Relaxed structures: amorphous Fe75B16Nb9

A learned potential made each cell by melting and quenching, and DFT then relaxed it at 0 K.

A cell of the glass, with its volume free (B15Fe73Nb9), relaxed in r2SCAN:
97
Lattice="10.3811 0 0 0 10.3811 0 0 0 10.3811" pbc="T T T"
Fe 4.023 7.717 0.134
Nb 7.732 9.761 0.1
Fe 5.552 0.914 0.189
Fe 9.963 3.083 0.384
Nb 5.733 3.63 0.417
Fe 7.718 5.347 0.601
Fe 0.161 5.553 0.649
B 5.417 9.219 0.594
Fe 3.1 5.52 0.701
Fe 1.588 7.492 0.746
Fe 8.957 7.449 0.767
Fe 0.111 9.396 0.869
Fe 3.291 9.797 0.891
Fe 1.418 1.165 1.178
B 8.027 3.148 1.248
Fe 1.812 3.576 1.188
Fe 9.065 1.116 1.382
Fe 3.884 1.772 1.648
Fe 5.38 6.051 1.952
Fe 6.565 8.125 2.094
Fe 6.451 1.983 2.178
B 0.352 2.861 2.539
Fe 3.741 7.904 2.518
Fe 5.377 10.204 2.455
Fe 9.521 4.704 2.639
Fe 4.401 3.904 2.736
Fe 7.005 4.31 2.684
Fe 10.183 7.022 2.832
Fe 1.413 8.785 2.823
Fe 8.827 9.018 2.839
Nb 1.811 5.24 3.119
Fe 8.724 2.574 3.162
Fe 2.933 0.098 3.301
Fe 2.281 2.512 3.252
Fe 7.647 6.479 3.501
Nb 0.112 0.662 3.567
Fe 7.484 0.474 3.768
B 5.598 7.249 3.798
Fe 4.646 1.552 4.199
B 2.853 8.433 4.304
B 10.344 8.705 4.325
Fe 3.728 6.409 4.533
Fe 6.649 2.762 4.567
B 10.369 5.487 4.638
Fe 4.733 9.216 4.591
Fe 5.83 5.125 4.66
Fe 7.09 8.649 4.684
Fe 0.428 3.293 4.809
Fe 1.328 7.137 4.76
Fe 8.493 4.398 4.883
Fe 3.5 3.791 4.975
Fe 9.16 7.275 5.229
Fe 1.577 9.669 5.316
Fe 2.332 1.544 5.351
Fe 8.816 1.762 5.442
B 0.356 1.128 5.822
Fe 9.209 9.732 5.785
Fe 5.699 7.214 5.933
Nb 6.372 0.673 6.316
Fe 3.173 8.133 6.409
Fe 5.347 3.249 6.488
Nb 1.917 5.35 6.475
Fe 7.543 5.823 6.639
B 5.101 9.084 6.701
Fe 9.861 5.4 6.776
Fe 3.677 0.299 6.914
Fe 0.787 8 6.935
Fe 7.777 3.132 7.025
Fe 4.511 5.474 7.022
B 9.236 7.372 7.299
Fe 1.127 0.173 7.5
Nb 2.849 2.789 7.512
Nb 0.002 2.683 7.615
Nb 7.265 8.671 7.588
Fe 8.688 0.676 7.852
B 6.266 6.51 8.123
Fe 4.65 7.672 8.153
Fe 5.4 1.994 8.493
B 4.696 3.903 8.471
Fe 6.691 4.469 8.514
B 6.795 0.477 8.669
B 3.209 4.828 8.666
Fe 2.614 6.747 8.659
Fe 9.755 8.95 8.737
Fe 9.114 4.477 8.886
Fe 0.289 6.746 8.932
Fe 4.99 9.778 8.904
Fe 8.269 6.646 8.96
Fe 2.017 9.03 9.134
Fe 1.237 4.503 9.192
Fe 2.942 0.894 9.399
Fe 0.004 0.829 9.571
Fe 7.867 2.223 9.624
B 1.417 2.467 9.631
Fe 4.948 5.687 9.607
Fe 3.422 3.165 10.057
Fe 6.376 7.533 10.078

A cell of the glass, with its volume free (B17Fe77Nb9), relaxed in r2SCAN:
103
Lattice="10.529 0 0 0 10.529 0 0 0 10.529" pbc="T T T"
B 3.407 5.765 0.088
Fe 7.691 9.825 0.199
Fe 2.767 3.505 0.312
Fe 2.967 9.691 0.333
Fe 7.094 2.033 0.361
Fe 5.647 6.278 0.365
Fe 10.371 4.373 0.499
Fe 0.978 8.007 0.615
Fe 0.443 10.346 0.746
Fe 0.764 2.173 1.113
B 6.813 7.971 1.101
Fe 9.19 8.261 1.09
Fe 5.807 0.264 1.418
Fe 1.676 5.532 1.407
Fe 3.001 1.222 1.543
Fe 8.218 6.107 1.532
B 10.278 6.485 1.572
Fe 6.518 4.348 1.694
Fe 3.282 7.333 1.688
Fe 4.889 2.618 1.862
Fe 4.154 5.05 1.912
Nb 8.879 3.168 1.954
Fe 8.55 0.483 2.067
Fe 5.029 8.715 2.354
B 0.756 3.61 2.57
Nb 2.196 9.722 2.747
Fe 6.287 6.645 2.827
Fe 7.541 8.857 2.765
Fe 10.162 9.406 2.808
Fe 2.769 3.162 3.023
Fe 0.993 7.396 3.051
Fe 10.258 5.208 3.209
Fe 0.264 1.392 3.306
Fe 6.918 2.411 3.251
Fe 4.367 0.35 3.514
B 4.427 6.688 3.625
Fe 7.805 4.928 3.726
Fe 2.58 5.539 3.785
Fe 9.101 7.227 3.812
Fe 6.73 0.123 3.995
B 8.658 1.398 3.979
Fe 5.187 4.621 4.016
Fe 3.021 8.015 4.385
Fe 5.02 2.288 4.674
Fe 8.899 10.071 4.743
Fe 2.32 1.427 4.79
Fe 8.969 3.204 4.821
Fe 0.897 3.649 4.752
B 7.731 8.407 4.838
B 6.832 3.564 5.036
Nb 5.397 8.559 5.039
Nb 0.735 9.468 5.146
Fe 1.151 6.731 5.443
B 5.362 0.364 5.565
Fe 10.279 1.4 5.638
Fe 3.196 3.713 5.646
Nb 6.924 6.289 5.645
Fe 9.687 5.491 5.778
Fe 3.935 6.187 5.795
Fe 3.409 10.032 5.776
Fe 7.236 1.516 5.983
Fe 9.48 8 6.177
B 10.258 3.566 6.54
Fe 5.412 3.915 6.51
B 1.827 0.375 6.662
Fe 7.542 9.219 6.738
Fe 4.152 1.596 6.814
Fe 7.907 4.079 6.796
B 9.186 10.519 6.797
Fe 1.525 2.329 7.031
Fe 1.478 4.752 7.028
Fe 3.833 8.17 7.286
B 2.297 6.763 7.402
Fe 1.489 8.775 7.439
Fe 9.219 2.2 7.609
Fe 5.509 10.253 7.594
Fe 6.018 7.603 7.728
Fe 8.375 6.556 7.811
Fe 0.288 6.805 7.862
Fe 0.343 0.403 8.109
Nb 6.386 2.52 8.425
Fe 9.729 4.668 8.361
Fe 6.423 5.334 8.357
Nb 4.046 5.532 8.369
Fe 3.11 10.276 8.39
Fe 8.011 0.47 8.492
Fe 3.259 3.079 8.477
B 7.01 9.248 8.805
Nb 9.536 8.909 8.88
Fe 0.614 3.018 9.117
Fe 1.573 5.358 9.414
B 8.869 3.06 9.526
Fe 2.584 7.645 9.455
B 1.365 9.534 9.482
B 6.255 0.278 9.615
Fe 1.911 1.199 9.808
Fe 7.492 7.381 9.825
Fe 4.466 1.367 9.995
Fe 9.767 6.435 10.013
Nb 5.089 8.784 10.01
Fe 7.787 4.636 10.104
Fe 9.494 1.274 10.2
Fe 5.133 3.896 10.257

A cell of the glass, with its volume free (B15Fe73Nb9), relaxed in r2SCAN:
97
Lattice="10.3749 0 0 0 10.3749 0 0 0 10.3749" pbc="T T T"
Fe 4.706 4.816 0.018
Fe 1.103 1.174 0.21
B 4.143 7.332 0.185
Fe 2.555 5.942 0.32
Fe 7.551 2.025 0.573
Nb 3.313 9.916 0.595
Nb 9.374 10.305 0.942
Fe 1.208 8.142 1.022
B 7.739 8.492 1.021
Fe 5.603 8.58 0.956
Fe 5.175 2.331 1.269
Fe 1.102 3.29 1.328
Fe 8.877 4.284 1.301
Fe 7.391 6.307 1.258
B 9.592 2.262 1.486
Fe 6.878 0.075 1.694
Fe 4.923 6.336 1.914
Fe 3.466 4.234 2.056
Fe 6.309 4.239 2.124
Fe 9.324 7.553 2.082
Fe 2.858 1.732 2.181
Nb 0.95 5.579 2.286
Fe 3.639 8.069 2.745
Fe 4.809 0.229 2.785
B 0.091 9.163 2.79
Fe 2.055 9.795 2.786
Fe 0.483 1.19 2.953
Nb 7.628 2.364 3.1
Nb 6.676 8.196 3.179
Fe 10.045 3.338 3.345
B 6.464 5.889 3.376
Fe 8.675 9.906 3.412
B 4.918 5.024 3.548
Fe 8.546 5.49 3.497
Fe 1.146 7.616 3.587
Fe 2.04 3.4 3.875
Nb 4.671 2.79 4.003
Fe 2.949 5.854 4.154
Fe 2.65 0.968 4.469
Fe 6.76 0.245 4.562
Fe 9.206 7.903 4.645
Fe 0.329 5.146 4.72
B 7.244 6.539 4.832
Fe 5.045 6.763 4.777
Fe 4.837 9.391 4.844
Fe 9.168 1.347 4.889
Fe 0.464 9.865 4.869
Fe 6.557 4.517 5.036
Fe 2.779 8.52 5.165
Fe 8.848 3.684 5.43
Fe 0.777 2.395 5.633
Fe 7.027 8.327 5.832
Fe 1.049 7.078 5.898
Fe 4.592 1.094 6.022
Fe 6.973 2.077 6.062
B 5.244 3.117 6.178
B 3.18 6.67 6.269
Fe 2.01 4.916 6.371
Nb 8.963 6.036 6.404
Fe 3.048 2.8 6.481
Fe 8.399 10.197 6.496
Fe 2.053 0.204 6.625
B 0.015 0.638 6.649
Fe 4.548 4.995 6.585
Fe 4.805 7.889 6.741
B 3.955 9.707 6.903
Fe 6.535 6.258 7.143
Fe 0.119 8.919 7.099
Fe 9.195 2.149 7.272
Fe 6.004 10.212 7.394
Fe 7.519 3.963 7.603
Fe 2.554 8.364 7.584
Fe 0.109 4.126 7.739
Fe 8.419 8.013 7.895
B 6.411 8.227 7.956
Fe 1.189 1.782 8.164
Nb 5.131 2.776 8.43
Fe 3.443 0.665 8.49
B 5.683 5.087 8.548
Fe 3.849 6.357 8.498
Fe 7.38 1.458 8.632
Fe 2.61 4.247 8.642
Nb 0.946 6.689 8.583
Fe 9.563 0.164 8.711
Fe 4.619 8.82 8.974
Fe 8.571 5.665 9.117
Fe 1.306 9.494 9.264
Fe 7.284 9.438 9.527
B 1.115 3.21 9.622
Fe 6.268 6.914 9.58
Fe 9.459 2.747 9.702
B 2.703 7.846 9.691
Fe 5.434 0.595 10.054
Fe 6.955 4.112 10.056
Fe 9.316 7.875 10.053
Fe 0.229 5.036 10.161
Fe 3.118 2.559 10.264

A cell of the glass, with its volume free (B17Fe77Nb9), relaxed in r2SCAN:
103
Lattice="10.5275 0 0 0 10.5275 0 0 0 10.5275" pbc="T T T"
Fe 8.667 6.237 0.005
Fe 0.225 4.745 0.143
Fe 6.415 5.363 0.302
B 7.684 9.849 0.412
B 0.228 0.161 0.511
Fe 8.456 3.864 0.949
Fe 3.788 9.054 0.868
Fe 5.133 1.252 1.161
Nb 2.194 6.507 1.327
Fe 1.089 8.92 1.371
Fe 2.179 0.587 1.477
Fe 7.669 7.927 1.498
Fe 7.528 1.331 1.576
Nb 10.423 2.251 1.567
Fe 4.02 4.904 1.735
Fe 5.252 7.094 1.741
Fe 9.914 7.214 1.847
B 1.677 3.975 1.874
Fe 9.213 9.942 1.851
Fe 6.063 3.649 2.043
Fe 6.297 9.703 2.194
Fe 3.396 2.535 2.296
Fe 10.344 4.84 2.649
Fe 4.136 0.014 2.885
Nb 7.822 5.756 2.87
B 4.415 8.556 2.966
Fe 8.23 2.951 3.233
B 0.091 8.822 3.156
B 5.459 5.612 3.332
Fe 0.348 0.276 3.447
Fe 2.338 9.025 3.471
B 2.349 0.702 3.554
Fe 5.891 1.838 3.607
Fe 8.314 0.579 3.737
Fe 1.491 2.58 3.731
Fe 2.067 4.915 3.715
Fe 3.641 6.735 3.735
Fe 0.849 7.032 3.675
B 10.148 3.25 3.906
Fe 6.045 7.679 3.965
Fe 4.192 4.063 4.093
Nb 8.501 8.469 4.077
Fe 6.491 4.17 4.52
Fe 6.211 10.249 4.635
Fe 3.828 1.398 4.752
Fe 8.802 4.414 4.957
Fe 9.879 1.751 5.223
Fe 0.246 9.155 5.415
Fe 1.64 0.651 5.62
Fe 0.61 4.395 5.57
Fe 7.373 6.439 5.557
Fe 10.056 6.557 5.646
Fe 2.098 7.267 5.621
Nb 4.207 8.962 5.57
Fe 7.361 2.038 5.675
Fe 5.018 5.992 5.697
B 6.839 8.64 5.783
B 5.504 1.227 5.969
Fe 2.459 2.851 6.042
Fe 8.379 10.311 6.072
Fe 4.871 3.263 6.189
Fe 3.027 5.064 6.474
B 0.591 2.284 6.815
Fe 6.998 4.175 6.834
B 8.647 5.376 6.817
Fe 8.668 8.051 6.923
Fe 9.349 3.296 7.063
B 1.24 5.908 7.058
Fe 6.221 10.236 7.242
Fe 3.89 0.913 7.252
Fe 5.785 7.714 7.285
Fe 2.311 9.693 7.378
Fe 3.413 7.227 7.668
Nb 10.22 0.25 7.8
Nb 0.647 7.987 7.839
Fe 7.95 1.557 8.02
Fe 1.173 3.962 7.973
Fe 5.704 2.274 8.135
Fe 1.822 1.565 8.256
Fe 3.464 3.318 8.349
Fe 10.01 5.659 8.259
Fe 7.506 6.358 8.282
Nb 5.237 5.164 8.385
Fe 8.002 9.525 8.627
Fe 4.208 9.25 8.761
Fe 8.202 4.199 9.017
B 9.034 7.561 8.959
Fe 2.138 5.766 9.071
Fe 10.216 2.652 9.293
Fe 6.104 0.286 9.743
B 2.466 7.902 9.66
Fe 1.657 9.812 9.721
Fe 3.485 1.045 9.872
Nb 6.354 8.089 9.936
Fe 4.192 6.881 10.098
Fe 0.386 7.141 10.13
Fe 8.856 0.883 10.187
B 1.201 1.349 10.217
Fe 6.898 2.63 10.197
B 3.571 4.904 10.185
Fe 9.691 9.081 10.204
Fe 4.683 3.234 10.465
Fe 2.165 3.273 10.504
